Relaxed structures from a DFT study of B2H6 adsorbed on bare CoSi2(111), ending in a Si-Co-Si trilayer

They can include metastable forms and reference structures, such as a clean host or a free molecule. Learned potentials proposed many of the starting structures, and made any amorphous part.

A slab (B2Co27H6Si54), relaxed in r2SCAN+rVV10 with the first 27 atoms held:
89
Lattice="11.2586 0 0 -5.6293 9.7502 0 0 0 29" pbc="T T F"
Si 0 0 5
Si 3.753 0 5
Si 7.506 0 5
Si -1.876 3.25 5
Si 1.876 3.25 5
Si 5.629 3.25 5
Si -3.753 6.5 5
Si 0 6.5 5
Si 3.753 6.5 5
Co 0 2.167 5.766
Co 3.753 2.167 5.766
Co 7.506 2.167 5.766
Co -1.876 5.417 5.766
Co 1.876 5.417 5.766
Co 5.629 5.417 5.766
Co -3.753 8.667 5.766
Co 0 8.667 5.766
Co 3.753 8.667 5.766
Si 1.876 1.083 6.532
Si 5.629 1.083 6.532
Si 9.382 1.083 6.532
Si 0 4.333 6.532
Si 3.753 4.333 6.532
Si 7.506 4.333 6.532
Si -1.876 7.583 6.532
Si 1.876 7.583 6.532
Si 5.629 7.583 6.532
Si 0.005 2.163 8.041
Si 3.756 2.164 8.043
Si 7.513 2.164 8.043
Si -1.871 5.414 8.041
Si 1.881 5.414 8.041
Si 5.635 5.415 8.041
Si -3.748 8.663 8.041
Si 0.005 8.661 8.043
Si 3.759 8.663 8.041
Co 1.88 1.08 8.844
Co 5.634 1.079 8.842
Co 9.389 1.079 8.844
Co 0.005 4.33 8.843
Co 3.757 4.332 8.843
Co 7.512 4.332 8.844
Co -1.872 7.58 8.844
Co 1.882 7.58 8.844
Co 5.635 7.58 8.845
Si -1.871 3.247 9.634
Si 1.881 3.247 9.634
Si 5.634 3.248 9.629
Si -3.749 6.498 9.637
Si 0.005 6.497 9.634
Si 3.758 6.498 9.637
Si -5.625 9.746 9.638
Si -1.873 9.747 9.633
Si 1.882 9.747 9.634
Si 1.886 1.076 11.139
Si 5.64 1.078 11.138
Si 9.393 1.076 11.14
Si 0.01 4.327 11.138
Si 3.763 4.329 11.139
Si 7.517 4.329 11.139
Si -1.867 7.577 11.139
Si 1.888 7.577 11.139
Si 5.64 7.577 11.141
Co -1.867 3.245 11.929
Co 1.885 3.245 11.928
Co 5.638 3.245 11.922
Co -3.744 6.495 11.934
Co 0.009 6.493 11.929
Co 3.762 6.495 11.934
Co -5.62 9.744 11.935
Co -1.866 9.746 11.928
Co 1.884 9.746 11.929
Si 0.006 2.163 12.59
Si 3.757 2.166 12.582
Si 7.513 2.166 12.584
Si -1.871 5.413 12.59
Si 1.883 5.413 12.589
Si 5.635 5.411 12.589
Si -3.745 8.665 12.591
Si 0.006 8.657 12.579
Si 3.757 8.664 12.592
H 5.63 0.931 14.963
B 4.743 0.926 15.933
H 4.1 1.926 15.868
H 7.011 2.102 15.896
H 7.131 0.031 16.012
B 6.493 1.032 15.95
H -1.4 9.605 15.985
H 5.605 1.04 16.922

A slab (B2Co27H6Si54), relaxed in r2SCAN+rVV10 with the first 27 atoms held:
89
Lattice="11.2586 0 0 -5.6293 9.7502 0 0 0 29" pbc="T T F"
Si 0 0 5
Si 3.753 0 5
Si 7.506 0 5
Si -1.876 3.25 5
Si 1.876 3.25 5
Si 5.629 3.25 5
Si -3.753 6.5 5
Si 0 6.5 5
Si 3.753 6.5 5
Co 0 2.167 5.766
Co 3.753 2.167 5.766
Co 7.506 2.167 5.766
Co -1.876 5.417 5.766
Co 1.876 5.417 5.766
Co 5.629 5.417 5.766
Co -3.753 8.667 5.766
Co 0 8.667 5.766
Co 3.753 8.667 5.766
Si 1.876 1.083 6.532
Si 5.629 1.083 6.532
Si 9.382 1.083 6.532
Si 0 4.333 6.532
Si 3.753 4.333 6.532
Si 7.506 4.333 6.532
Si -1.876 7.583 6.532
Si 1.876 7.583 6.532
Si 5.629 7.583 6.532
Si 0.005 2.164 8.041
Si 3.757 2.164 8.043
Si 7.513 2.164 8.043
Si -1.87 5.414 8.041
Si 1.881 5.414 8.041
Si 5.635 5.415 8.041
Si -3.748 8.663 8.041
Si 0.005 8.662 8.043
Si 3.759 8.663 8.041
Co 1.88 1.08 8.844
Co 5.635 1.08 8.842
Co 9.389 1.08 8.844
Co 0.005 4.331 8.843
Co 3.757 4.332 8.843
Co 7.512 4.332 8.844
Co -1.872 7.58 8.844
Co 1.882 7.58 8.844
Co 5.635 7.581 8.845
Si -1.871 3.247 9.635
Si 1.881 3.248 9.634
Si 5.634 3.249 9.629
Si -3.748 6.498 9.638
Si 0.005 6.497 9.635
Si 3.758 6.498 9.637
Si -5.625 9.747 9.639
Si -1.873 9.747 9.633
Si 1.882 9.747 9.633
Si 1.886 1.077 11.139
Si 5.641 1.078 11.138
Si 9.394 1.077 11.14
Si 0.01 4.327 11.137
Si 3.763 4.33 11.138
Si 7.517 4.33 11.139
Si -1.867 7.578 11.139
Si 1.888 7.578 11.139
Si 5.64 7.578 11.141
Co -1.866 3.246 11.93
Co 1.885 3.246 11.929
Co 5.638 3.245 11.921
Co -3.744 6.496 11.935
Co 0.009 6.493 11.93
Co 3.762 6.496 11.933
Co -5.62 9.745 11.935
Co -1.865 9.747 11.928
Co 1.884 9.747 11.928
Si 0.006 2.164 12.59
Si 3.757 2.167 12.581
Si 7.514 2.167 12.583
Si -1.87 5.414 12.59
Si 1.883 5.414 12.589
Si 5.635 5.412 12.589
Si -3.744 8.665 12.592
Si 0.006 8.659 12.58
Si 3.757 8.665 12.591
H 5.658 0.996 14.958
B 4.777 0.822 15.918
H 3.958 1.683 15.851
H 6.773 2.411 15.907
H 7.295 0.402 16.018
B 6.475 1.261 15.954
H -1.157 9.423 15.961
H 5.594 1.088 16.916

A slab (B2Co27H6Si54), relaxed in r2SCAN+rVV10 with the first 27 atoms held:
89
Lattice="11.2586 0 0 -5.6293 9.7502 0 0 0 29" pbc="T T F"
Si 0 0 5
Si 3.753 0 5
Si 7.506 0 5
Si -1.876 3.25 5
Si 1.876 3.25 5
Si 5.629 3.25 5
Si -3.753 6.5 5
Si 0 6.5 5
Si 3.753 6.5 5
Co 0 2.167 5.766
Co 3.753 2.167 5.766
Co 7.506 2.167 5.766
Co -1.876 5.417 5.766
Co 1.876 5.417 5.766
Co 5.629 5.417 5.766
Co -3.753 8.667 5.766
Co 0 8.667 5.766
Co 3.753 8.667 5.766
Si 1.876 1.083 6.532
Si 5.629 1.083 6.532
Si 9.382 1.083 6.532
Si 0 4.333 6.532
Si 3.753 4.333 6.532
Si 7.506 4.333 6.532
Si -1.876 7.583 6.532
Si 1.876 7.583 6.532
Si 5.629 7.583 6.532
Si 0.005 2.164 8.041
Si 3.758 2.163 8.041
Si 7.51 2.163 8.041
Si -1.87 5.413 8.041
Si 1.881 5.413 8.041
Si 5.635 5.412 8.043
Si -3.746 8.665 8.043
Si 0.005 8.664 8.041
Si 3.757 8.664 8.043
Co 1.882 1.081 8.844
Co 5.634 1.08 8.843
Co 9.387 1.081 8.843
Co 0.005 4.33 8.845
Co 3.757 4.329 8.844
Co 7.512 4.329 8.843
Co -1.87 7.58 8.844
Co 1.88 7.58 8.844
Co 5.635 7.58 8.842
Si -1.871 3.247 9.637
Si 1.881 3.247 9.638
Si 5.634 3.247 9.634
Si -3.747 6.496 9.632
Si 0.005 6.496 9.638
Si 3.757 6.497 9.631
Si -5.625 9.748 9.632
Si -1.872 9.747 9.635
Si 1.88 9.747 9.634
Si 1.888 1.079 11.14
Si 5.639 1.077 11.137
Si 9.393 1.079 11.138
Si 0.011 4.328 11.141
Si 3.762 4.327 11.139
Si 7.518 4.327 11.138
Si -1.865 7.577 11.14
Si 1.886 7.577 11.139
Si 5.642 7.578 11.138
Co -1.867 3.245 11.933
Co 1.886 3.245 11.935
Co 5.639 3.244 11.929
Co -3.744 6.495 11.926
Co 0.01 6.495 11.935
Co 3.765 6.496 11.925
Co -5.62 9.744 11.926
Co -1.866 9.746 11.93
Co 1.884 9.746 11.928
Si 0.006 2.162 12.59
Si 3.759 2.163 12.59
Si 7.512 2.163 12.589
Si -1.872 5.414 12.59
Si 1.886 5.415 12.591
Si 5.636 5.41 12.581
Si -3.744 8.665 12.585
Si 0.007 8.664 12.59
Si 3.755 8.666 12.578
H 5.544 7.612 14.967
H 4.929 5.894 15.877
B 4.8 7.076 15.908
H 3.725 7.586 15.893
H -3.958 7.587 15.996
B 6.225 8.096 15.983
H -5.171 9.276 16.011
H 5.487 7.552 16.927

A slab (B2Co27H6Si54), relaxed in r2SCAN+rVV10 with the first 27 atoms held:
89
Lattice="11.2586 0 0 -5.6293 9.7502 0 0 0 29" pbc="T T F"
Si 0 0 5
Si 3.753 0 5
Si 7.506 0 5
Si -1.876 3.25 5
Si 1.876 3.25 5
Si 5.629 3.25 5
Si -3.753 6.5 5
Si 0 6.5 5
Si 3.753 6.5 5
Co 0 2.167 5.766
Co 3.753 2.167 5.766
Co 7.506 2.167 5.766
Co -1.876 5.417 5.766
Co 1.876 5.417 5.766
Co 5.629 5.417 5.766
Co -3.753 8.667 5.766
Co 0 8.667 5.766
Co 3.753 8.667 5.766
Si 1.876 1.083 6.532
Si 5.629 1.083 6.532
Si 9.382 1.083 6.532
Si 0 4.333 6.532
Si 3.753 4.333 6.532
Si 7.506 4.333 6.532
Si -1.876 7.583 6.532
Si 1.876 7.583 6.532
Si 5.629 7.583 6.532
Si 0.006 2.162 8.041
Si 3.758 2.164 8.041
Si 7.511 2.163 8.041
Si -1.871 5.411 8.043
Si 1.883 5.412 8.042
Si 5.634 5.413 8.041
Si -3.749 8.664 8.042
Si 0.007 8.664 8.043
Si 3.76 8.663 8.041
Co 1.882 1.08 8.844
Co 5.635 1.081 8.844
Co 9.388 1.079 8.843
Co 0.006 4.328 8.843
Co 3.759 4.33 8.845
Co 7.51 4.329 8.844
Co -1.872 7.58 8.842
Co 1.884 7.58 8.843
Co 5.634 7.579 8.844
Si -1.872 3.246 9.634
Si 1.883 3.246 9.637
Si 5.634 3.247 9.639
Si -3.749 6.496 9.634
Si 0.006 6.496 9.628
Si 3.759 6.496 9.637
Si -5.624 9.746 9.635
Si -1.871 9.748 9.634
Si 1.882 9.747 9.634
Si 1.889 1.077 11.139
Si 5.64 1.077 11.14
Si 9.393 1.076 11.138
Si 0.013 4.324 11.139
Si 3.764 4.326 11.141
Si 7.516 4.326 11.139
Si -1.865 7.576 11.138
Si 1.89 7.576 11.139
Si 5.641 7.575 11.139
Co -1.867 3.242 11.928
Co 1.887 3.243 11.934
Co 5.639 3.244 11.935
Co -3.741 6.494 11.929
Co 0.01 6.493 11.92
Co 3.764 6.493 11.934
Co -5.621 9.744 11.93
Co -1.866 9.741 11.93
Co 1.887 9.744 11.928
Si 0.007 2.162 12.59
Si 3.76 2.159 12.592
Si 7.513 2.162 12.589
Si -1.867 5.409 12.582
Si 1.882 5.413 12.589
Si 5.638 5.413 12.592
Si -3.751 8.664 12.581
Si 0.01 8.662 12.583
Si 3.759 8.662 12.589
H -1.971 7.606 14.964
H -1.709 5.795 15.861
B -2.337 6.803 15.939
B -1.489 8.338 15.944
H -0.301 8.344 15.87
H -3.523 6.796 16.011
H -2.116 9.345 16.021
H -1.849 7.532 16.921

A slab (B2Co27H6Si54), relaxed in r2SCAN+rVV10 with the first 27 atoms held:
89
Lattice="11.2586 0 0 -5.6293 9.7502 0 0 0 29" pbc="T T F"
Si 0 0 5
Si 3.753 0 5
Si 7.506 0 5
Si -1.876 3.25 5
Si 1.876 3.25 5
Si 5.629 3.25 5
Si -3.753 6.5 5
Si 0 6.5 5
Si 3.753 6.5 5
Co 0 2.167 5.766
Co 3.753 2.167 5.766
Co 7.506 2.167 5.766
Co -1.876 5.417 5.766
Co 1.876 5.417 5.766
Co 5.629 5.417 5.766
Co -3.753 8.667 5.766
Co 0 8.667 5.766
Co 3.753 8.667 5.766
Si 1.876 1.083 6.532
Si 5.629 1.083 6.532
Si 9.382 1.083 6.532
Si 0 4.333 6.532
Si 3.753 4.333 6.532
Si 7.506 4.333 6.532
Si -1.876 7.583 6.532
Si 1.876 7.583 6.532
Si 5.629 7.583 6.532
Si 3.758 2.166 8.036
Si 7.509 2.164 8.036
Si -1.875 5.414 8.03
Si 1.881 5.416 8.031
Si 5.632 5.412 8.035
Si 0.003 8.666 8.028
Si 3.735 8.651 8.05
Si 0.005 2.189 8.051
Si -3.728 8.649 8.053
Co 1.884 1.079 8.831
Co 5.633 1.079 8.83
Co 9.387 1.08 8.828
Co 3.755 4.335 8.834
Co 7.512 4.332 8.83
Co 5.631 7.576 8.833
Co 0.004 4.365 8.874
Co -1.841 7.562 8.886
Co 1.85 7.565 8.875
Si -1.873 3.248 9.624
Si 1.881 3.248 9.62
Si 5.634 3.249 9.617
Si -3.751 6.496 9.624
Si 3.753 6.498 9.636
Si -5.625 9.745 9.616
Si -1.871 9.748 9.629
Si 1.88 9.748 9.625
Si 0.008 6.496 9.721
Si 1.89 1.072 11.127
Si 5.638 1.118 11.104
Si 9.393 1.077 11.122
Si 3.774 4.319 11.118
Si 7.491 4.311 11.111
Si 5.637 7.569 11.129
Si 0.004 4.358 11.173
Si -1.839 7.561 11.193
Si 1.854 7.57 11.173
Co 7.511 0.001 11.912
Co -1.874 3.246 11.912
Co 1.873 3.24 11.908
Co 5.632 3.252 11.92
Co -3.741 6.488 11.911
Co 3.75 6.502 11.934
Co -5.621 9.739 11.907
Co -1.862 9.741 11.919
Co 0.018 6.478 12.318
Si -0.004 2.144 12.565
Si 3.755 2.167 12.586
Si 7.507 2.166 12.586
Si -1.94 5.357 12.585
Si 1.966 5.354 12.575
Si 5.629 5.415 12.592
Si -3.757 8.666 12.569
Si 3.766 8.678 12.57
Si 0.018 8.787 12.576
H 0.145 7.336 13.591
B -0.483 6.009 14.335
H -0.361 4.708 14.65
H -1.457 6.465 14.865
H 0.525 6.37 15.203
H 1.545 4.644 15.27
B 0.493 5.128 15.548
H 0.005 5.034 16.628

A slab (B2Co27H6Si54), relaxed in r2SCAN+rVV10 with the first 27 atoms held:
89
Lattice="11.2586 0 0 -5.6293 9.7502 0 0 0 29" pbc="T T F"
Si 0 0 5
Si 3.753 0 5
Si 7.506 0 5
Si -1.876 3.25 5
Si 1.876 3.25 5
Si 5.629 3.25 5
Si -3.753 6.5 5
Si 0 6.5 5
Si 3.753 6.5 5
Co 0 2.167 5.766
Co 3.753 2.167 5.766
Co 7.506 2.167 5.766
Co -1.876 5.417 5.766
Co 1.876 5.417 5.766
Co 5.629 5.417 5.766
Co -3.753 8.667 5.766
Co 0 8.667 5.766
Co 3.753 8.667 5.766
Si 1.876 1.083 6.532
Si 5.629 1.083 6.532
Si 9.382 1.083 6.532
Si 0 4.333 6.532
Si 3.753 4.333 6.532
Si 7.506 4.333 6.532
Si -1.876 7.583 6.532
Si 1.876 7.583 6.532
Si 5.629 7.583 6.532
Si -0.015 2.163 8.046
Si 3.787 2.165 8.045
Si 7.506 2.167 8.028
Si -1.879 5.412 8.031
Si 1.879 5.434 8.04
Si 5.626 5.408 8.035
Si -3.746 8.662 8.042
Si 0.009 8.661 8.035
Si 3.746 8.661 8.034
Co 1.893 1.089 8.825
Co 0 4.335 8.828
Co 3.756 4.332 8.839
Co 7.504 4.33 8.831
Co -1.872 7.577 8.832
Co 5.62 7.58 8.848
Co 5.662 1.069 8.866
Co 9.358 1.067 8.875
Co 1.886 7.602 8.891
Si 0.011 0.003 9.557
Si 5.633 3.245 9.644
Si -1.875 3.251 9.626
Si 1.877 3.255 9.626
Si -3.747 6.494 9.623
Si 0.005 6.495 9.641
Si -1.864 9.745 9.623
Si 3.757 6.49 9.652
Si 1.875 9.744 9.725
Si 1.895 1.089 11.115
Si -0.018 4.32 11.106
Si 3.751 4.323 11.122
Si 7.515 4.34 11.106
Si 5.648 7.528 11.138
Si -1.874 7.557 11.11
Si 5.648 1.074 11.16
Si 9.354 1.059 11.173
Si 1.895 7.598 11.183
Co -5.612 9.73 11.825
Co 3.761 0.004 11.918
Co 5.612 3.24 11.948
Co 9.384 3.236 11.924
Co 1.876 3.252 11.928
Co -3.74 6.487 11.93
Co 0.022 6.481 11.94
Co 3.772 6.473 12.001
Co 7.463 0.021 12.224
Si 0.012 2.164 12.529
Si -3.728 8.66 12.533
Si 3.725 2.166 12.579
Si 7.502 2.295 12.583
Si -1.865 5.406 12.599
Si 1.852 5.379 12.592
Si 5.68 5.384 12.581
Si -0.11 8.592 12.573
Si 3.85 8.647 12.593
H 3.163 6.145 13.428
H 7.164 0.129 13.79
B 2.722 9.359 14.063
H 8.933 0.481 14.862
H 2.42 8.466 14.985
B 2.799 9.441 15.8
H 7.501 0.196 16.344
H 3.74 9.011 16.383

A slab (B2Co27H6Si54), relaxed in rev-vdW-DF2 with the first 27 atoms held:
89
Lattice="11.3464 0 0 -5.6732 9.8263 0 0 0 29.2262" pbc="T T F"
Si 0 0 5.039
Si 3.782 0 5.039
Si 7.564 0 5.039
Si -1.891 3.275 5.039
Si 1.891 3.275 5.039
Si 5.673 3.275 5.039
Si -3.782 6.551 5.039
Si 0 6.551 5.039
Si 3.782 6.551 5.039
Co 0 2.184 5.811
Co 3.782 2.184 5.811
Co 7.565 2.184 5.811
Co -1.891 5.459 5.811
Co 1.891 5.459 5.811
Co 5.673 5.459 5.811
Co -3.782 8.735 5.811
Co 0 8.735 5.811
Co 3.782 8.735 5.811
Si 1.891 1.091 6.583
Si 5.673 1.091 6.583
Si 9.455 1.091 6.583
Si 0 4.367 6.583
Si 3.782 4.367 6.583
Si 7.564 4.367 6.583
Si -1.891 7.642 6.583
Si 1.891 7.642 6.583
Si 5.673 7.642 6.583
Si 0.005 2.179 8.102
Si 3.787 2.181 8.102
Si 7.569 2.18 8.102
Si -1.887 5.454 8.104
Si 1.897 5.455 8.103
Si 5.677 5.455 8.102
Si -3.779 8.732 8.103
Si 0.006 8.732 8.104
Si 3.788 8.731 8.102
Co 1.896 1.089 8.916
Co 5.678 1.09 8.917
Co 9.46 1.088 8.915
Co 0.006 4.362 8.916
Co 3.787 4.364 8.918
Co 7.568 4.363 8.917
Co -1.887 7.64 8.914
Co 1.898 7.639 8.915
Co 5.678 7.639 8.916
Si -1.886 3.271 9.725
Si 1.897 3.272 9.728
Si 5.678 3.272 9.729
Si -3.778 6.547 9.724
Si 0.006 6.547 9.719
Si 3.788 6.547 9.728
Si -5.668 9.823 9.725
Si -1.886 9.824 9.724
Si 1.896 9.823 9.724
Si 1.902 1.086 11.232
Si 5.683 1.087 11.233
Si 9.465 1.086 11.23
Si 0.012 4.359 11.232
Si 3.793 4.361 11.234
Si 7.573 4.36 11.233
Si -1.88 7.636 11.229
Si 1.904 7.636 11.232
Si 5.683 7.635 11.232
Co -1.882 3.268 12.036
Co 1.901 3.269 12.041
Co 5.682 3.27 12.043
Co -3.77 6.546 12.037
Co 0.009 6.545 12.028
Co 3.792 6.545 12.041
Co -5.667 9.822 12.036
Co -1.881 9.818 12.036
Co 1.901 9.821 12.036
Si 0.006 2.18 12.729
Si 3.788 2.176 12.732
Si 7.57 2.179 12.73
Si -1.883 5.452 12.722
Si 1.895 5.456 12.729
Si 5.682 5.456 12.732
Si -3.782 8.734 12.717
Si 0.01 8.73 12.721
Si 3.787 8.73 12.729
H -2.056 7.744 15.09
H -0.334 8.456 15.946
H -1.772 5.909 15.959
B -2.391 6.928 16.073
B -1.526 8.46 16.065
H -3.581 6.929 16.189
H -2.141 9.48 16.175
H -1.859 7.643 17.05

A slab (B2Co27H6Si54), relaxed in vdW-DF2 with the first 27 atoms held:
89
Lattice="11.6053 0 0 -5.8027 10.0505 0 0 0 29.8932" pbc="T T F"
Si 0 0 5.154
Si 3.869 0 5.154
Si 7.737 0 5.154
Si -1.934 3.35 5.154
Si 1.934 3.35 5.154
Si 5.802 3.35 5.154
Si -3.869 6.7 5.154
Si 0 6.7 5.154
Si 3.869 6.7 5.154
Co 0 2.234 5.944
Co 3.869 2.234 5.944
Co 7.737 2.234 5.944
Co -1.934 5.584 5.944
Co 1.934 5.584 5.944
Co 5.802 5.584 5.944
Co -3.869 8.934 5.944
Co 0 8.934 5.944
Co 3.869 8.934 5.944
Si 1.934 1.116 6.733
Si 5.802 1.116 6.733
Si 9.671 1.116 6.733
Si 0 4.466 6.733
Si 3.869 4.466 6.733
Si 7.737 4.466 6.733
Si -1.934 7.817 6.733
Si 1.934 7.817 6.733
Si 5.802 7.817 6.733
Si 0.006 2.23 8.281
Si 3.874 2.231 8.281
Si 7.742 2.231 8.281
Si -1.929 5.579 8.282
Si 1.94 5.58 8.281
Si 5.808 5.58 8.281
Si -3.864 8.931 8.281
Si 0.007 8.931 8.282
Si 3.875 8.93 8.281
Co 1.94 1.114 9.125
Co 5.808 1.115 9.125
Co 9.677 1.114 9.123
Co 0.006 4.463 9.125
Co 3.874 4.464 9.126
Co 7.742 4.463 9.126
Co -1.929 7.814 9.122
Co 1.941 7.814 9.125
Co 5.808 7.813 9.126
Si -1.929 3.347 9.967
Si 1.94 3.347 9.97
Si 5.807 3.347 9.971
Si -3.863 6.697 9.967
Si 0.006 6.697 9.964
Si 3.874 6.697 9.97
Si -5.798 10.048 9.966
Si -1.929 10.048 9.966
Si 1.94 10.048 9.966
Si 1.947 1.11 11.501
Si 5.814 1.111 11.502
Si 9.683 1.111 11.498
Si 0.013 4.459 11.501
Si 3.881 4.46 11.503
Si 7.748 4.46 11.502
Si -1.922 7.81 11.497
Si 1.948 7.81 11.501
Si 5.815 7.809 11.502
Co -1.924 3.343 12.322
Co 1.946 3.344 12.327
Co 5.813 3.345 12.328
Co -3.855 6.695 12.324
Co 0.01 6.694 12.319
Co 3.88 6.694 12.327
Co -5.795 10.046 12.321
Co -1.923 10.042 12.322
Co 1.947 10.046 12.321
Si -1.927 5.576 13.049
Si -3.869 8.934 13.045
Si 0.011 8.932 13.047
Si 0.006 2.231 13.055
Si 3.874 2.227 13.058
Si 7.743 2.23 13.056
Si 1.938 5.581 13.056
Si 5.811 5.582 13.058
Si 3.874 8.93 13.055
H -2.089 7.967 15.649
H -1.91 6.14 16.531
H -0.376 8.628 16.532
B -2.486 7.17 16.616
B -1.555 8.68 16.617
H -3.665 7.219 16.697
H -2.129 9.711 16.698
H -1.954 7.883 17.587

A slab (B2Co27H6Si54), relaxed in rev-vdW-DF2 with the first 27 atoms held:
89
Lattice="11.3464 0 0 -5.6732 9.8263 0 0 0 29.2262" pbc="T T F"
Si 0 0 5.039
Si 3.782 0 5.039
Si 7.564 0 5.039
Si -1.891 3.275 5.039
Si 1.891 3.275 5.039
Si 5.673 3.275 5.039
Si -3.782 6.551 5.039
Si 0 6.551 5.039
Si 3.782 6.551 5.039
Co 0 2.184 5.811
Co 3.782 2.184 5.811
Co 7.565 2.184 5.811
Co -1.891 5.459 5.811
Co 1.891 5.459 5.811
Co 5.673 5.459 5.811
Co -3.782 8.735 5.811
Co 0 8.735 5.811
Co 3.782 8.735 5.811
Si 1.891 1.091 6.583
Si 5.673 1.091 6.583
Si 9.455 1.091 6.583
Si 0 4.367 6.583
Si 3.782 4.367 6.583
Si 7.564 4.367 6.583
Si -1.891 7.642 6.583
Si 1.891 7.642 6.583
Si 5.673 7.642 6.583
Si -0.017 2.179 8.109
Si 3.817 2.182 8.106
Si 7.563 2.183 8.09
Si 5.669 5.449 8.095
Si -1.895 5.455 8.093
Si 1.893 5.477 8.103
Si -3.776 8.731 8.103
Si 0.009 8.73 8.098
Si 3.775 8.729 8.097
Co 1.91 1.1 8.894
Co 5.706 1.078 8.941
Co 9.429 1.075 8.95
Co 0 4.368 8.899
Co 3.783 4.365 8.912
Co 7.561 4.363 8.903
Co -1.887 7.637 8.904
Co 5.664 7.637 8.916
Co 1.9 7.662 8.967
Si 0.013 0.003 9.642
Si -1.891 3.275 9.712
Si 1.891 3.279 9.713
Si 5.676 3.271 9.73
Si -3.776 6.544 9.706
Si 0.004 6.546 9.726
Si 3.786 6.541 9.738
Si -1.879 9.822 9.711
Si 1.888 9.821 9.818
Si 1.905 1.098 11.202
Si -0.021 4.352 11.196
Si 3.778 4.363 11.216
Si 7.573 4.375 11.197
Si -1.891 7.617 11.201
Si 5.695 7.588 11.221
Si 5.692 1.083 11.254
Si 9.423 1.067 11.269
Si 1.912 7.663 11.282
Co -5.657 9.805 11.924
Co 3.786 0.007 12.024
Co 1.889 3.28 12.033
Co 9.458 3.262 12.029
Co -3.767 6.539 12.034
Co 0.025 6.531 12.041
Co 5.651 3.268 12.052
Co 3.807 6.532 12.103
Co 7.514 0.025 12.331
Si 0.012 2.176 12.664
Si 3.749 2.184 12.71
Si 7.559 2.322 12.716
Si 1.864 5.42 12.722
Si 5.726 5.429 12.71
Si -1.879 5.45 12.728
Si -3.764 8.731 12.668
Si -0.122 8.656 12.703
Si 3.884 8.719 12.714
H 3.182 6.199 13.543
H 7.227 0.129 13.927
B 2.732 9.425 14.18
H 9 0.461 14.992
H 2.44 8.511 15.095
B 2.843 9.472 15.925
H 7.595 0.14 16.504
H 3.799 9.023 16.484

A slab (B2Co27H6Si54), relaxed in vdW-DF2 with the first 27 atoms held:
89
Lattice="11.6053 0 0 -5.8027 10.0505 0 0 0 29.8932" pbc="T T F"
Si 0 0 5.154
Si 3.869 0 5.154
Si 7.737 0 5.154
Si -1.934 3.35 5.154
Si 1.934 3.35 5.154
Si 5.802 3.35 5.154
Si -3.869 6.7 5.154
Si 0 6.7 5.154
Si 3.869 6.7 5.154
Co 0 2.234 5.944
Co 3.869 2.234 5.944
Co 7.737 2.234 5.944
Co -1.934 5.584 5.944
Co 1.934 5.584 5.944
Co 5.802 5.584 5.944
Co -3.869 8.934 5.944
Co 0 8.934 5.944
Co 3.869 8.934 5.944
Si 1.934 1.116 6.733
Si 5.802 1.116 6.733
Si 9.671 1.116 6.733
Si 0 4.466 6.733
Si 3.869 4.466 6.733
Si 7.737 4.466 6.733
Si -1.934 7.817 6.733
Si 1.934 7.817 6.733
Si 5.802 7.817 6.733
Si -0.021 2.223 8.29
Si 3.912 2.231 8.284
Si 7.735 2.234 8.267
Si -1.941 5.579 8.271
Si 1.934 5.604 8.282
Si 5.795 5.567 8.273
Si -3.859 8.934 8.284
Si 0.012 8.928 8.278
Si 3.869 8.923 8.277
Co 1.958 1.132 9.095
Co -0.003 4.466 9.105
Co 3.864 4.464 9.12
Co 7.731 4.462 9.11
Co -1.929 7.813 9.113
Co 5.801 7.806 9.119
Co 5.842 1.099 9.156
Co 9.638 1.095 9.163
Co 1.946 7.838 9.185
Si 0.02 0.003 9.856
Si 9.669 3.35 9.943
Si -3.858 6.691 9.94
Si -1.924 10.049 9.948
Si 5.801 3.345 9.966
Si 1.932 3.354 9.958
Si 0.003 6.694 9.964
Si 3.88 6.689 9.978
Si 1.93 10.044 10.089
Si 1.948 1.129 11.466
Si 5.83 1.103 11.53
Si 9.639 1.083 11.542
Si -0.038 4.441 11.454
Si 3.853 4.466 11.48
Si 7.742 4.466 11.463
Si 5.841 7.748 11.482
Si -1.922 7.793 11.47
Si 1.966 7.835 11.555
Co -5.78 10.022 12.181
Co 3.867 0.011 12.309
Co 5.767 3.346 12.332
Co 9.667 3.326 12.308
Co 1.926 3.361 12.325
Co -3.836 6.681 12.311
Co 0.042 6.677 12.329
Co 3.915 6.686 12.384
Co 7.685 0.02 12.617
Si 0.014 2.22 12.98
Si 3.823 2.236 13.03
Si 7.715 2.391 13.041
Si -1.911 5.571 13.041
Si 5.876 5.555 13.023
Si -0.147 8.848 13.027
Si -3.852 8.927 12.984
Si 3.977 8.926 13.001
Si 1.906 5.536 13.057
H 3.192 6.288 13.826
H 7.582 0.037 14.368
B 2.891 9.562 14.566
H 9.327 0.326 15.374
H 2.656 8.624 15.451
B 3.176 9.499 16.31
H 4.175 9.02 16.72
H 2.337 9.944 17.013
